Relaxed structures: Pnma NiSi(001) on P2/c GdTaO4(001)

5 cells of NiSi(001) on 3 of GdTaO4(001), with [100] along [100]; the film is strained by +0.6% and −1.6% in the plane and +0.9% along its normal. The learned potential PET-MAD placed the film on the substrate, for up to three pairs of terminations. DFT then relaxed up to 6 Å on each side of the interface, with the rest of the substrate held and the rest of the film rigid, and the same atoms of each slab alone.

The interface (21 Gd, 50 Ni, 84 O, 50 Si and 21 Ta atoms), relaxed in r2SCAN+rVV10:
226
Lattice="5.141 0 0 0 16.3851 0 0 0 46.08" pbc="T T F"
O 0.25 2.74 7.019
O 0.25 8.202 7.019
O 0.25 13.663 7.019
O 3.376 5.14 7.202
O 3.376 10.602 7.202
O 3.376 16.064 7.202
Gd 1.882 1.294 8.119
Ta 4.482 3.945 8.066
Gd 1.882 6.756 8.119
Ta 4.482 9.406 8.066
Gd 1.882 12.218 8.119
Ta 4.482 14.868 8.066
O 0.667 5.08 8.816
O 0.667 10.542 8.816
O 0.667 16.003 8.816
O 3.162 2.975 9.156
O 3.162 8.437 9.156
O 3.162 13.898 9.156
O 0.49 2.45 9.622
O 0.49 7.911 9.622
O 0.49 13.373 9.622
O 3.096 0.409 9.886
O 3.096 5.871 9.886
O 3.096 11.333 9.886
Ta 4.282 1.624 10.711
Gd 1.693 4.163 10.701
Ta 4.282 7.085 10.711
Gd 1.693 9.625 10.701
Ta 4.282 12.547 10.711
Gd 1.693 15.086 10.701
O 0.291 0.396 11.509
O 0.291 5.858 11.509
O 0.291 11.32 11.509
O 2.929 2.407 11.925
O 2.929 7.868 11.925
O 2.929 13.33 11.925
O 0.17 3.023 12.129
O 0.17 8.485 12.129
O 0.17 13.946 12.129
O 2.782 5.005 12.551
O 2.782 10.467 12.551
O 2.782 15.928 12.551
Gd 1.393 1.283 13.334
Ta 3.963 3.785 13.334
Gd 1.393 6.745 13.334
Ta 3.963 9.247 13.334
Gd 1.393 12.206 13.334
Ta 3.963 14.709 13.334
O 0.004 5.005 14.116
O 0.004 10.467 14.116
O 0.004 15.928 14.116
O 2.629 3.068 14.612
O 2.629 8.53 14.612
O 2.629 13.991 14.612
O 4.988 2.394 14.701
O 4.988 7.856 14.701
O 4.988 13.317 14.701
O 2.472 0.457 15.196
O 2.472 5.918 15.196
O 2.472 11.38 15.196
Ta 3.654 1.676 15.979
Gd 1.083 4.179 15.979
Ta 3.654 7.138 15.979
Gd 1.083 9.64 15.979
Ta 3.654 12.6 15.979
Gd 1.083 15.102 15.979
O 4.835 0.457 16.761
O 4.835 5.918 16.761
O 4.835 11.38 16.761
O 2.32 2.394 17.256
O 4.678 3.068 17.346
O 2.32 7.856 17.256
O 4.678 8.53 17.346
O 2.32 13.317 17.256
O 4.678 13.991 17.346
O 2.163 5.005 17.841
O 2.163 10.467 17.841
O 2.163 15.928 17.841
Gd 0.774 1.283 18.623
Ta 3.344 3.785 18.623
Gd 0.774 6.745 18.623
Ta 3.344 9.247 18.623
Gd 0.774 12.206 18.623
Ta 3.344 14.709 18.623
O 4.526 5.005 19.406
O 4.526 10.467 19.406
O 4.526 15.928 19.406
O 1.985 3.056 19.848
O 2.027 8.528 19.885
O 2.026 13.981 19.897
O 4.345 2.38 19.954
O 4.399 7.851 20.029
O 4.389 13.321 20.04
O 1.826 0.425 20.461
O 1.865 5.92 20.527
O 1.881 11.391 20.535
Ta 3.004 1.669 21.214
Gd 0.448 4.172 21.257
Ta 3.089 7.117 21.291
Gd 0.478 9.649 21.298
Ta 3.068 12.608 21.314
Gd 0.454 15.11 21.287
O 4.179 0.444 22.023
O 4.195 5.861 22.146
O 4.264 11.394 22.109
O 1.57 2.445 22.372
O 3.937 3.03 22.518
O 1.708 7.923 22.459
O 1.702 13.404 22.521
O 4.093 8.437 22.701
O 4.076 13.974 22.762
O 1.548 16.044 23.145
O 1.506 4.919 23.211
O 1.677 10.552 23.204
Gd 0.097 1.375 23.84
Ta 2.627 3.572 23.926
Gd 0.329 6.652 23.921
Ta 2.7 9.199 23.922
Ta 2.64 14.759 23.937
Gd 0.235 12.245 23.971
O 4.276 10.19 24.677
O 3.895 16.142 24.728
O 2.007 2.057 24.805
O 4.448 3.463 24.808
O 1.421 8.275 24.932
O 1.261 14.058 24.99
Si 3.393 6.552 26.019
Si 3.484 13.011 26.176
Si 3.965 9.997 26.335
Si 4.003 3.526 26.428
Si 3.666 16.333 26.41
Ni 2.206 8.528 26.705
Ni 2.052 14.723 26.739
Ni 2.179 1.892 26.803
Ni 2.18 4.832 26.754
Ni 2.157 11.299 26.97
Ni 4.635 8.034 27.387
Ni 4.643 1.676 27.497
Ni 4.695 5.314 27.507
Ni 4.595 14.569 27.528
Ni 4.652 11.695 27.585
Si 1.02 0.047 27.837
Si 1.284 6.683 27.892
Si 0.98 3.415 27.996
Si 0.864 9.828 27.978
Si 1.196 13.079 28.069
Si 2.944 1.723 28.949
Si 2.963 5.02 28.94
Si 3.001 8.289 28.891
Si 2.902 14.798 28.925
Si 2.967 11.523 29.085
Ni 4.561 0.032 29.566
Ni 4.553 3.397 29.607
Ni 4.604 6.654 29.613
Ni 4.546 9.893 29.647
Ni 4.573 13.192 29.653
Ni 1.986 0.076 30.196
Ni 1.985 3.358 30.246
Ni 2.014 6.681 30.203
Ni 1.982 9.833 30.268
Ni 1.979 13.203 30.29
Si 0.367 1.704 30.843
Si 0.395 5.017 30.871
Si 0.367 8.258 30.904
Si 0.382 11.536 30.884
Si 0.372 14.839 30.887
Si 3.668 0.078 31.778
Si 3.668 3.355 31.778
Si 3.668 6.632 31.778
Si 3.668 9.909 31.778
Si 3.668 13.186 31.778
Ni 2.057 1.715 32.394
Ni 2.057 4.992 32.394
Ni 2.057 8.269 32.394
Ni 2.057 11.546 32.394
Ni 2.057 14.823 32.394
Ni 4.627 1.715 33.077
Ni 4.627 4.992 33.077
Ni 4.627 8.269 33.077
Ni 4.627 11.546 33.077
Ni 4.627 14.823 33.077
Si 1.098 0.077 33.692
Si 1.098 3.354 33.692
Si 1.098 6.631 33.692
Si 1.098 9.908 33.692
Si 1.098 13.185 33.692
Si 2.947 1.717 34.577
Si 2.947 4.994 34.577
Si 2.947 8.271 34.577
Si 2.947 11.548 34.577
Si 2.947 14.825 34.577
Ni 4.551 0.078 35.202
Ni 4.551 3.355 35.202
Ni 4.551 6.632 35.202
Ni 4.551 9.91 35.202
Ni 4.551 13.187 35.202
Ni 1.999 0.078 35.857
Ni 1.999 3.355 35.857
Ni 1.999 6.632 35.857
Ni 1.999 9.909 35.857
Ni 1.999 13.186 35.857
Si 0.397 1.717 36.45
Si 0.397 4.994 36.45
Si 0.397 8.271 36.45
Si 0.397 11.548 36.45
Si 0.397 14.825 36.45
Si 3.67 0.079 37.428
Si 3.67 3.356 37.428
Si 3.67 6.634 37.428
Si 3.67 9.911 37.428
Si 3.67 13.188 37.428
Ni 2.092 1.718 37.934
Ni 2.092 4.995 37.934
Ni 2.092 8.272 37.934
Ni 2.092 11.549 37.934
Ni 2.092 14.826 37.934
Ni 4.712 1.718 38.602
Ni 4.712 4.995 38.602
Ni 4.712 8.272 38.602
Ni 4.712 11.549 38.602
Ni 4.712 14.826 38.602
Si 1.072 0.077 39.079
Si 1.072 3.355 39.079
Si 1.072 6.632 39.079
Si 1.072 9.909 39.079
Si 1.072 13.185 39.079

The strained slab of Pnma NiSi(001) alone (50 Ni and 50 Si atoms), relaxed in r2SCAN+rVV10:
100
Lattice="5.141 0 0 0 16.3851 0 0 0 25.92" pbc="T T F"
Si 3.324 3.259 6.485
Si 3.319 13.247 6.474
Si 4.002 0.061 6.686
Si 3.873 9.965 6.811
Si 3.822 6.569 6.894
Ni 2.189 5.06 7.122
Ni 2.201 11.432 7.113
Ni 2.244 1.41 7.166
Ni 2.228 8.313 7.224
Ni 2.243 15.093 7.164
Ni 4.691 1.933 7.735
Ni 4.696 4.657 7.68
Ni 4.696 11.864 7.682
Ni 4.692 14.572 7.727
Ni 4.717 8.271 7.91
Si 0.898 0.06 8.257
Si 1.288 3.272 8.268
Si 1.079 6.602 8.256
Si 1.056 9.955 8.283
Si 1.291 13.233 8.264
Si 3.028 4.941 9.233
Si 3.029 11.576 9.232
Si 3.043 1.71 9.281
Si 3.002 8.265 9.343
Si 3.045 14.805 9.276
Ni 4.585 0.065 9.91
Ni 4.649 3.35 9.906
Ni 4.608 6.555 9.874
Ni 4.603 9.965 9.889
Ni 4.65 13.172 9.908
Ni 2.035 0.063 10.546
Ni 2.048 3.338 10.544
Ni 2.037 6.584 10.545
Ni 2.049 13.182 10.541
Ni 2.033 9.94 10.554
Si 0.433 8.257 11.134
Si 0.437 1.709 11.179
Si 0.432 4.969 11.195
Si 0.431 11.555 11.199
Si 0.436 14.81 11.182
Si 3.721 0.068 12.074
Si 3.721 3.345 12.074
Si 3.721 6.622 12.074
Si 3.721 9.899 12.074
Si 3.721 13.176 12.074
Ni 2.11 1.706 12.69
Ni 2.11 4.983 12.69
Ni 2.11 8.26 12.69
Ni 2.11 11.537 12.69
Ni 2.11 14.814 12.69
Ni 4.68 1.705 13.373
Ni 4.68 4.982 13.373
Ni 4.68 8.259 13.373
Ni 4.68 11.536 13.373
Ni 4.68 14.813 13.373
Si 1.151 0.067 13.988
Si 1.151 3.344 13.988
Si 1.151 6.622 13.988
Si 1.151 9.899 13.988
Si 1.151 13.176 13.988
Si 3 1.708 14.874
Si 3 4.985 14.874
Si 3 8.262 14.874
Si 3 11.539 14.874
Si 3 14.816 14.874
Ni 4.604 0.069 15.498
Ni 4.604 3.346 15.498
Ni 4.604 6.623 15.498
Ni 4.604 9.9 15.498
Ni 4.604 13.177 15.498
Ni 2.052 0.069 16.153
Ni 2.052 3.346 16.153
Ni 2.052 6.623 16.153
Ni 2.052 9.9 16.153
Ni 2.052 13.177 16.153
Si 0.45 1.708 16.747
Si 0.45 4.985 16.747
Si 0.45 8.262 16.747
Si 0.45 11.539 16.747
Si 0.45 14.816 16.747
Si 3.723 0.07 17.724
Si 3.723 3.347 17.724
Si 3.723 6.624 17.724
Si 3.723 9.901 17.724
Si 3.723 13.178 17.724
Ni 2.145 1.709 18.231
Ni 2.145 4.986 18.231
Ni 2.145 8.263 18.231
Ni 2.145 11.54 18.231
Ni 2.145 14.817 18.231
Ni 4.765 1.708 18.898
Ni 4.765 4.985 18.898
Ni 4.765 8.262 18.898
Ni 4.765 11.539 18.898
Ni 4.765 14.816 18.898
Si 1.125 0.068 19.375
Si 1.125 3.345 19.375
Si 1.125 6.622 19.375
Si 1.125 9.899 19.375
Si 1.125 13.176 19.375
